Relaxed structures: P-3m1 SnS2(0001) on P-1 Te3SeO8(001)

8 cells of SnS2(0001) on 3 of Te3SeO8(001), with [1-540] along [110]; the film is strained by +1.8% and −1.4% in the plane and +0.1% along its normal. The learned potential PET-MAD placed the film on the substrate, for up to three pairs of terminations. DFT then relaxed up to 6 Å on each side of the interface, with the rest of the substrate held and the rest of the film rigid, and the same atoms of each slab alone.

The interface (96 O, 64 S, 12 Se, 32 Sn and 36 Te atoms), relaxed in r2SCAN+rVV10:
240
Lattice="7.1945 6.4616 0 -7.2652 6.4616 0 0 0 57.6" pbc="T T F"
O -5.467 7.445 6.659
O -0.647 7.445 6.659
O 4.173 7.445 6.659
Se -1.789 2.131 6.93
Se -4.235 8.593 6.93
Se 0.585 8.593 6.93
O -2.673 3.495 7.488
O 2.147 3.495 7.488
O -0.298 9.957 7.488
Te -6.501 6.082 8.017
Te -1.681 6.082 8.017
Te 3.139 6.082 8.017
O -4.908 5.043 8.06
O -0.088 5.043 8.06
O 4.732 5.043 8.06
O -1.019 1.571 8.332
O -3.465 8.032 8.332
O 1.355 8.032 8.332
Te -3.919 3.761 9.308
Te 0.901 3.761 9.308
Te -1.545 10.222 9.308
O -5.982 7.267 9.452
O -1.162 7.267 9.452
O 3.658 7.267 9.452
O -2.637 5.163 9.568
O 2.183 5.163 9.568
O -0.263 11.625 9.568
O -2.482 2.853 10.71
O 2.338 2.853 10.71
Te -4.441 7.464 10.662
Te 0.379 7.464 10.662
Te 5.199 7.464 10.662
O -0.107 9.314 10.71
O -4.779 4.709 10.879
O 0.04 4.709 10.879
O 4.86 4.709 10.879
O -5.572 6.943 12.13
O -0.752 6.943 12.13
O 4.068 6.943 12.13
O -0.581 2.311 12.253
Te -1.088 4.142 12.332
Te 3.732 4.142 12.332
O -3.027 8.773 12.253
O 1.793 8.773 12.253
Te 1.287 10.604 12.332
O -2.908 6.478 13.418
O 1.912 6.478 13.418
O 6.732 6.478 13.418
O -4.37 4.356 13.518
O 0.45 4.356 13.518
O -1.995 10.817 13.518
Te 0.82 1.391 13.687
Te -1.626 7.853 13.687
Te 3.194 7.853 13.687
O -2.06 3.561 14.644
O 2.76 3.561 14.644
O 0.315 10.023 14.644
Te -3.853 5.529 14.944
Te 0.967 5.529 14.944
Te 5.787 5.529 14.944
O -5.448 6.553 14.893
O -0.628 6.553 14.893
O 4.191 6.553 14.893
O -0.425 1.631 15.528
O -2.871 8.092 15.528
O 1.949 8.092 15.528
Se -1.323 3.005 16.079
Se -3.768 9.466 16.079
Se 1.052 9.466 16.079
O -0.074 4.161 16.323
O -2.519 10.622 16.323
O 2.301 10.622 16.323
O -2.829 5.749 17.832
O 1.991 5.749 17.832
O -0.454 12.21 17.832
Se -6.4 6.904 18.076
Se -1.58 6.904 18.076
Se 3.24 6.904 18.076
O -0.032 1.817 18.627
O -2.477 8.279 18.627
O 2.343 8.279 18.627
Te -3.87 4.381 19.211
Te 0.95 4.381 19.211
Te -1.495 10.842 19.211
O -2.274 3.357 19.261
O 2.546 3.357 19.261
O 0.101 9.818 19.261
O -5.663 6.348 19.51
O -0.843 6.348 19.51
O 3.977 6.348 19.51
Te -1.277 2.057 20.467
Te -3.722 8.518 20.467
Te 1.098 8.518 20.467
O -3.353 5.554 20.636
O 1.467 5.554 20.636
O -0.978 12.015 20.636
O 0.006 3.431 20.736
O -2.44 9.893 20.736
O 2.38 9.893 20.736
Te -1.815 5.767 21.822
Te 3.005 5.767 21.822
Te 0.56 12.229 21.822
O 0.124 1.137 21.901
O -2.321 7.598 21.901
O 2.499 7.598 21.901
O -2.15 2.966 22.024
O 2.67 2.966 22.024
O 0.224 9.428 22.024
O -2.941 5.218 23.279
O 1.882 5.216 23.277
O -0.562 11.681 23.279
O -5.216 7.042 23.41
O -0.393 7.047 23.403
O 4.429 7.047 23.405
Te 1.55 2.421 23.478
Te -0.903 8.885 23.477
Te 3.929 8.889 23.484
O -5.111 4.736 24.58
O -0.281 4.742 24.558
O 4.536 4.742 24.56
O -1.709 2.632 24.655
O -4.178 9.094 24.665
O 0.638 9.091 24.671
Te 1.002 6.122 24.838
Te 5.819 6.123 24.837
Te -3.82 6.111 24.852
O -1.884 8.345 25.734
O 2.967 8.354 25.748
O 0.576 1.874 25.818
Te -1.215 3.806 26.1
Te 3.589 3.811 26.102
O -2.84 4.794 26.056
O 1.97 4.804 26.058
Te 1.128 10.267 26.111
O -0.474 11.278 26.063
O -0.315 6.374 26.629
O 4.499 6.353 26.641
O -5.116 6.356 26.661
Se 1.341 1.301 27.22
Se -1.169 7.763 27.163
Se 3.702 7.776 27.165
O -2.166 2.367 27.391
O 2.643 2.391 27.434
O 0.106 8.864 27.436
S 6.459 6.733 30.247
S -2.58 9.957 30.241
S -2.552 3.516 30.304
S 1.046 3.509 30.267
S -4.364 6.718 30.26
S -0.738 6.71 30.299
S 2.848 6.713 30.296
S 1.062 9.964 30.278
Sn 1.08 1.343 31.704
Sn 2.87 4.566 31.73
Sn -2.568 7.809 31.715
Sn 4.661 7.806 31.74
Sn -0.778 11.041 31.7
Sn -4.36 4.579 31.759
Sn -0.746 4.566 31.774
Sn 1.047 7.81 31.758
S -0.724 2.402 33.201
S 1.067 5.647 33.212
S 4.68 5.642 33.182
S -6.187 5.668 33.184
S -2.561 5.675 33.211
S -4.384 8.881 33.175
S -0.776 8.898 33.182
S 2.852 8.875 33.213
S -2.544 3.508 36.218
S 1.071 3.508 36.218
S -4.369 6.738 36.218
S -0.754 6.738 36.218
S 2.861 6.738 36.218
S 6.476 6.738 36.218
S -2.579 9.969 36.218
S 1.036 9.969 36.218
Sn 1.084 1.348 37.681
Sn -4.356 4.579 37.681
Sn -0.741 4.579 37.681
Sn 2.874 4.579 37.681
Sn -2.566 7.809 37.681
Sn 1.049 7.809 37.681
Sn 4.664 7.809 37.681
Sn -0.776 11.04 37.681
S -0.728 2.422 39.142
S -6.168 5.653 39.142
S -2.553 5.653 39.142
S 1.062 5.653 39.142
S 4.677 5.653 39.142
S -4.378 8.884 39.142
S -0.763 8.884 39.142
S 2.852 8.884 39.142
S -2.544 3.508 42.154
S 1.071 3.508 42.154
S -4.369 6.738 42.154
S -0.754 6.738 42.154
S 2.861 6.738 42.154
S 6.476 6.738 42.154
S -2.579 9.969 42.154
S 1.036 9.969 42.154
Sn 1.084 1.348 43.618
Sn -4.356 4.579 43.618
Sn -0.741 4.579 43.618
Sn 2.874 4.579 43.618
Sn -2.566 7.809 43.618
Sn 1.049 7.809 43.618
Sn 4.664 7.809 43.618
Sn -0.776 11.04 43.618
S -0.728 2.422 45.078
S -6.168 5.653 45.078
S -2.553 5.653 45.078
S 1.062 5.653 45.078
S 4.677 5.653 45.078
S -4.378 8.884 45.078
S -0.763 8.884 45.078
S 2.852 8.884 45.078
S -2.536 3.52 48.08
S 1.079 3.52 48.08
S -4.361 6.751 48.08
S -0.746 6.751 48.08
S 2.869 6.751 48.08
S 6.484 6.751 48.08
S -2.571 9.982 48.08
S 1.044 9.982 48.08
Sn 1.09 1.363 49.541
Sn -4.35 4.594 49.541
Sn -0.735 4.594 49.541
Sn 2.88 4.594 49.541
Sn -2.56 7.825 49.541
Sn 1.055 7.825 49.541
Sn 4.67 7.825 49.541
Sn -0.77 11.056 49.541
S -0.722 2.44 51.002
S -6.162 5.671 51.002
S -2.547 5.671 51.002
S 1.068 5.671 51.002
S 4.683 5.671 51.002
S -4.372 8.902 51.002
S -0.757 8.902 51.002
S 2.858 8.902 51.002

The strained slab of P-3m1 SnS2(0001) alone (64 S and 32 Sn atoms), relaxed in r2SCAN+rVV10:
96
Lattice="7.1945 6.4616 0 -7.2652 6.4616 0 0 0 34.56" pbc="T T F"
S -2.545 3.498 6.933
S 1.07 3.498 6.933
S -4.37 6.729 6.933
S -0.755 6.728 6.933
S 2.86 6.728 6.933
S 6.475 6.728 6.933
S -2.58 9.959 6.933
S 1.035 9.959 6.933
Sn 1.084 1.345 8.395
Sn -4.356 4.576 8.395
Sn -0.742 4.576 8.395
Sn 2.873 4.576 8.395
Sn -2.567 7.807 8.395
Sn 1.048 7.807 8.395
Sn 4.663 7.807 8.395
Sn -0.777 11.038 8.395
S -0.731 2.419 9.855
S -6.171 5.65 9.855
S -2.556 5.65 9.855
S 1.058 5.65 9.855
S 4.673 5.65 9.855
S -4.382 8.881 9.855
S -0.767 8.881 9.855
S 2.848 8.881 9.855
S -2.539 3.516 12.843
S 1.076 3.516 12.843
S -4.364 6.747 12.843
S -0.749 6.747 12.843
S 2.866 6.747 12.843
S 6.481 6.747 12.843
S -2.574 9.978 12.843
S 1.041 9.978 12.843
Sn 1.089 1.356 14.306
Sn -4.351 4.587 14.306
Sn -0.736 4.587 14.306
Sn 2.879 4.587 14.306
Sn -2.561 7.818 14.306
Sn 1.054 7.818 14.306
Sn 4.669 7.818 14.306
Sn -0.771 11.049 14.306
S -0.723 2.431 15.767
S -6.163 5.661 15.767
S -2.548 5.661 15.767
S 1.067 5.661 15.767
S 4.682 5.661 15.767
S -4.373 8.892 15.767
S -0.758 8.892 15.767
S 2.857 8.892 15.767
S -2.539 3.516 18.779
S 1.076 3.516 18.779
S -4.364 6.747 18.779
S -0.749 6.747 18.779
S 2.866 6.747 18.779
S 6.481 6.747 18.779
S -2.574 9.978 18.779
S 1.041 9.978 18.779
Sn 1.089 1.356 20.243
Sn -4.351 4.587 20.243
Sn -0.736 4.587 20.243
Sn 2.879 4.587 20.243
Sn -2.561 7.818 20.243
Sn 1.054 7.818 20.243
Sn 4.669 7.818 20.243
Sn -0.771 11.049 20.243
S -0.723 2.431 21.703
S -6.163 5.661 21.703
S -2.548 5.661 21.703
S 1.067 5.661 21.703
S 4.682 5.661 21.703
S -4.373 8.892 21.703
S -0.758 8.892 21.703
S 2.857 8.892 21.703
S -2.531 3.529 24.705
S 1.084 3.529 24.705
S -4.356 6.76 24.705
S -0.741 6.76 24.705
S 2.874 6.76 24.705
S 6.489 6.76 24.705
S -2.566 9.991 24.705
S 1.049 9.991 24.705
Sn 1.095 1.372 26.167
Sn -4.345 4.603 26.167
Sn -0.73 4.603 26.167
Sn 2.885 4.603 26.167
Sn -2.555 7.833 26.167
Sn 1.06 7.833 26.167
Sn 4.675 7.833 26.167
Sn -0.765 11.064 26.167
S -0.716 2.449 27.627
S -6.156 5.679 27.627
S -2.541 5.679 27.627
S 1.074 5.679 27.627
S 4.689 5.679 27.627
S -4.367 8.91 27.627
S -0.752 8.91 27.627
S 2.863 8.91 27.627
